Relaxed structures: Pnma NaMgF3(010) on C2/c BiO2(100)

1 cell of NaMgF3(010) on 1 of BiO2(100), with [001] along [010]; the film is strained by +2.2% and −2.0% in the plane and +0.1% along its normal. The learned potential PET-MAD placed the film on the substrate, for up to three pairs of terminations. DFT then relaxed up to 6 Å on each side of the interface, with the rest of the substrate held and the rest of the film rigid, and the same atoms of each slab alone.

The interface (16 Bi, 30 F, 10 Mg, 10 Na and 32 O atoms), relaxed in r2SCAN+rVV10:
98
Lattice="5.1653 0 0 0 5.5623 0 0 0 56" pbc="T T F"
Bi 3.697 1.939 7.419
O 0.402 1.126 7.95
O 4.634 3.796 7.888
O 2.357 3.048 8.915
O 3.01 0.514 9.032
Bi 3.931 4.289 9.744
Bi 1.235 1.476 9.794
O 0.382 5.327 10.634
O 4.843 2.612 10.679
O 2.124 1.957 11.607
O 3.03 4.745 11.553
Bi 3.802 1.066 12.687
Bi 1.363 3.847 12.687
O 2.144 0.163 13.783
O 3.021 2.945 13.783
O 0.334 2.335 14.757
O 4.831 5.116 14.757
Bi 1.291 0.657 15.616
Bi 3.874 3.438 15.616
O 2.917 1.76 16.476
O 2.249 4.541 16.476
O 0.438 1.15 17.45
O 4.727 3.931 17.45
Bi 3.946 0.247 18.546
Bi 1.22 3.028 18.546
O 4.727 2.126 19.642
O 0.438 4.907 19.642
O 2.249 1.516 20.616
O 2.917 4.297 20.616
Bi 3.874 2.619 21.475
Bi 1.291 5.4 21.475
O 4.831 0.941 22.335
O 0.334 3.722 22.335
O 2.144 0.331 23.308
O 3.021 3.112 23.308
Bi 1.363 2.209 24.404
Bi 3.802 4.991 24.404
O 3.096 1.341 25.435
O 2.083 4.125 25.479
O 0.348 0.659 26.544
O 4.758 3.495 26.541
Bi 3.905 1.765 27.31
Bi 1.254 4.508 27.364
O 2.091 2.685 27.887
O 2.852 0.124 28.075
O 4.553 1.955 29.287
O 0.75 4.818 29.364
Bi 1.463 1.345 29.6
F 2.954 0.122 31.227
F 2.471 2.905 31.295
Mg 4.01 1.783 31.488
Mg 1.397 4.483 31.46
F 0.39 0.608 31.821
F 5.096 3.315 31.924
F 3.538 1.574 33.41
F 1.859 4.409 33.41
Na 4.059 4.838 33.363
Na 1.343 2.099 33.467
F 0.4 0.655 34.938
F 4.982 3.435 34.937
Mg 3.989 1.763 35.314
Mg 1.393 4.556 35.313
F 2.97 0.112 35.707
F 2.403 2.886 35.675
Na 1.494 1.435 37.216
F 4.482 1.947 37.215
Na 3.887 4.215 37.214
F 0.897 4.732 37.215
F 2.965 0.119 38.722
F 2.413 2.9 38.721
Mg 3.981 1.772 39.105
Mg 1.398 4.555 39.105
F 0.384 0.646 39.489
F 4.994 3.427 39.487
F 3.481 1.597 40.994
Na 1.304 2.11 40.995
F 1.898 4.375 40.995
Na 4.072 4.89 40.994
F 0.383 0.644 42.5
F 4.994 3.426 42.502
Mg 3.98 1.771 42.885
Mg 1.397 4.553 42.885
F 2.965 0.118 43.269
F 2.411 2.899 43.269
Na 1.499 1.428 44.77
F 4.476 1.948 44.787
Na 3.878 4.207 44.767
F 0.899 4.732 44.787
F 2.986 0.101 46.306
F 2.391 2.882 46.305
Mg 3.99 1.778 46.693
Mg 1.387 4.56 46.694
F 0.409 0.668 47.055
F 4.968 3.448 47.053
Na 1.433 2.152 48.419
Na 3.942 4.932 48.421
F 3.572 1.583 48.589
F 1.803 4.364 48.59

The strained slab of Pnma NaMgF3(010) alone (30 F, 10 Mg and 10 Na atoms), relaxed in r2SCAN+rVV10:
50
Lattice="5.1653 0 0 0 5.5623 0 0 0 30.72" pbc="T T F"
F 2.883 0.222 6.61
F 2.473 3.001 6.612
Mg 3.886 1.801 7.075
Mg 1.471 4.583 7.075
F 0.265 0.565 7.342
F 5.093 3.346 7.343
Na 1.252 2.082 8.871
Na 4.107 4.862 8.87
F 3.447 1.609 8.956
F 1.911 4.391 8.956
F 0.365 0.638 10.428
F 4.993 3.42 10.43
Mg 3.966 1.771 10.85
Mg 1.391 4.553 10.85
F 2.949 0.128 11.253
F 2.409 2.909 11.252
Na 1.484 1.441 12.749
F 4.471 1.953 12.748
Na 3.876 4.221 12.748
F 0.886 4.738 12.749
F 2.954 0.125 14.255
F 2.402 2.906 14.255
Mg 3.97 1.779 14.638
Mg 1.387 4.561 14.639
F 0.373 0.652 15.022
F 4.983 3.434 15.021
F 3.47 1.603 16.528
Na 1.293 2.116 16.529
F 1.887 4.382 16.528
Na 4.061 4.897 16.528
F 0.372 0.65 18.034
F 4.983 3.433 18.036
Mg 3.969 1.777 18.418
Mg 1.386 4.559 18.419
F 2.954 0.124 18.803
F 2.4 2.905 18.802
Na 1.488 1.435 20.304
F 4.465 1.954 20.321
Na 3.867 4.214 20.301
F 0.889 4.739 20.321
F 2.975 0.107 21.84
F 2.38 2.889 21.839
Mg 3.979 1.784 22.227
Mg 1.376 4.567 22.228
F 0.398 0.675 22.588
F 4.958 3.455 22.587
Na 1.422 2.158 23.952
Na 3.931 4.939 23.955
F 3.561 1.59 24.123
F 1.792 4.371 24.124

The interface (16 Bi, 30 F, 10 Mg, 10 Na and 32 O atoms), relaxed in r2SCAN+rVV10:
98
Lattice="5.1653 0 0 0 5.5623 0 0 0 56" pbc="T T F"
Bi 3.697 1.939 7.109
O 0.402 1.126 7.64
O 4.634 3.796 7.577
O 2.357 3.048 8.604
O 3.01 0.514 8.722
Bi 3.931 4.289 9.434
Bi 1.235 1.476 9.484
O 0.382 5.327 10.324
O 4.843 2.612 10.369
O 3.03 4.745 11.242
O 2.124 1.957 11.297
Bi 3.802 1.066 12.377
Bi 1.363 3.847 12.377
O 2.144 0.163 13.473
O 3.021 2.945 13.473
O 0.334 2.335 14.447
O 4.831 5.116 14.447
Bi 1.291 0.657 15.306
Bi 3.874 3.438 15.306
O 2.917 1.76 16.166
O 2.249 4.541 16.166
O 0.438 1.15 17.14
O 4.727 3.931 17.14
Bi 3.946 0.247 18.236
Bi 1.22 3.028 18.236
O 4.727 2.126 19.331
O 0.438 4.907 19.331
O 2.249 1.516 20.305
O 2.917 4.297 20.305
Bi 3.874 2.619 21.165
Bi 1.291 5.4 21.165
O 4.831 0.941 22.024
O 0.334 3.722 22.024
O 2.144 0.331 22.998
O 3.021 3.112 22.998
Bi 1.363 2.209 24.094
Bi 3.802 4.991 24.094
O 3.073 1.334 25.147
O 2.119 4.104 25.197
O 0.347 0.667 26.146
O 4.785 3.496 26.162
Bi 3.938 1.783 26.988
Bi 1.24 4.531 27.034
O 2.147 2.738 27.678
O 2.837 0.171 27.791
O 4.702 2.085 28.891
O 0.58 4.98 28.928
Bi 1.51 1.341 29.308
F 2.884 0.001 31.402
Na 3.706 2.171 31.366
Na 0.776 4.743 31.398
F 1.458 2.685 31.463
F 5.061 0.843 32.796
F 4.505 3.634 32.85
Mg 0.921 2.479 33.322
Mg 3.457 5.298 33.255
F 1.913 4.147 33.717
F 2.475 1.37 33.766
Na 1.011 0.048 35.211
F 0.371 2.3 35.191
Na 3.382 2.857 35.213
F 4.004 5.095 35.169
F 2.473 1.366 36.703
F 1.921 4.147 36.703
Mg 0.905 2.492 37.087
Mg 3.489 5.274 37.087
F 5.057 0.839 37.47
F 4.501 3.619 37.469
Na 3.579 2.156 38.976
F 1.406 2.671 38.976
Na 0.812 4.937 38.977
F 2.988 5.45 38.976
F 5.055 0.84 40.482
F 4.501 3.62 40.484
Mg 0.904 2.494 40.867
Mg 3.488 5.276 40.867
F 2.472 1.366 41.251
F 1.919 4.148 41.251
Na 1.002 0.05 42.758
F 0.405 2.315 42.757
Na 3.394 2.832 42.757
F 3.989 5.1 42.757
F 2.468 1.362 44.257
F 1.928 4.144 44.257
Mg 0.909 2.499 44.652
Mg 3.488 5.281 44.652
F 5.048 0.853 45.073
F 4.511 3.633 45.069
F 1.423 2.659 46.546
F 2.971 5.439 46.546
Na 3.62 2.187 46.621
Na 0.774 4.968 46.623
F 4.947 0.926 48.172
F 4.609 3.705 48.175
Mg 0.99 2.472 48.425
Mg 3.405 5.253 48.426
F 2.394 1.262 48.909
F 1.997 4.048 48.903

The strained slab of Pnma NaMgF3(010) alone (30 F, 10 Mg and 10 Na atoms), relaxed in r2SCAN+rVV10:
50
Lattice="5.1653 0 0 0 5.5623 0 0 0 30.72" pbc="T T F"
F 1.335 2.71 6.597
F 3.09 5.492 6.598
Na 3.463 2.137 6.753
Na 0.962 4.917 6.754
F 5.107 0.828 8.133
F 4.485 3.61 8.132
Mg 0.913 2.507 8.487
Mg 3.513 5.289 8.487
F 2.51 1.404 8.883
F 1.916 4.185 8.882
Na 1.019 0.075 10.407
F 0.426 2.334 10.398
Na 3.406 2.857 10.412
F 3.999 5.116 10.398
F 2.488 1.387 11.917
F 1.936 4.168 11.917
Mg 0.92 2.513 12.301
Mg 3.504 5.295 12.3
F 5.072 0.86 12.684
F 4.516 3.64 12.683
Na 3.594 2.177 14.19
F 1.421 2.693 14.19
Na 0.827 4.958 14.191
F 3.003 5.471 14.19
F 5.07 0.862 15.696
F 4.516 3.641 15.698
Mg 0.919 2.515 16.081
Mg 3.503 5.297 16.08
F 2.487 1.387 16.465
F 1.934 4.169 16.464
Na 1.017 0.071 17.972
F 0.419 2.336 17.971
Na 3.409 2.853 17.97
F 4.004 5.121 17.971
F 2.483 1.383 19.47
F 1.943 4.165 19.471
Mg 0.924 2.52 19.866
Mg 3.503 5.303 19.866
F 5.063 0.874 20.287
F 4.526 3.654 20.283
Na 3.635 2.208 21.835
F 1.438 2.68 21.76
Na 0.789 4.989 21.837
F 2.986 5.46 21.76
F 4.962 0.947 23.385
F 4.624 3.726 23.389
Mg 1.005 2.493 23.639
Mg 3.42 5.274 23.64
F 2.409 1.283 24.123
F 2.012 4.069 24.116
